Relaxed crystal structures

LiCaSb2 (P4/nmm), relaxed in r2SCAN+rVV10:
{"group": "P4/nmm", "origin": 2, "cell": {"a": 4.32, "c": 10.868}, "sites": [["Ca", "2c", 0.25, 0.25, 0.2457], ["Li", "2b", 0.75, 0.25, 0.5], ["Sb", "2a", 0.75, 0.25, 0], ["Sb", "2c", 0.25, 0.25, 0.6552]]}

NaAcSb2 (P21/m), relaxed in r2SCAN+rVV10:
{"group": "P2_1/m", "cell": {"a": 4.506, "b": 4.478, "c": 12.468, "beta": 90.77}, "sites": [["Na", "2e", 0.2501, 0.25, 0.4997], ["Ac", "2e", 0.7585, 0.25, 0.7787], ["Sb", "2e", 0.2832, 0.25, 0.9978], ["Sb", "2e", 0.7438, 0.25, 0.3233]]}

NaVSb2 (P-6m2), relaxed in r2SCAN+rVV10:
{"group": "P-6m2", "cell": {"a": 5.526, "c": 10.805}, "sites": [["Na", "2g", 0, 0, 0.3395], ["Na", "1f", "2/3", "1/3", 0.5], ["V", "3j", 0.4995, 0.5005, 0], ["Sb", "1a", 0, 0, 0], ["Sb", "2h", "1/3", "2/3", 0.2093], ["Sb", "2i", "2/3", "1/3", 0.2072], ["Sb", "1d", "1/3", "2/3", 0.5]]}

NaVSb2 (P-6m2), relaxed in PBEsol:
{"group": "P-6m2", "cell": {"a": 5.476, "c": 10.738}, "sites": [["Na", "2g", 0, 0, 0.3416], ["Na", "1f", "2/3", "1/3", 0.5], ["V", "3j", 0.4997, 0.5003, 0], ["Sb", "1a", 0, 0, 0], ["Sb", "2h", "1/3", "2/3", 0.2075], ["Sb", "2i", "2/3", "1/3", 0.2053], ["Sb", "1d", "1/3", "2/3", 0.5]]}
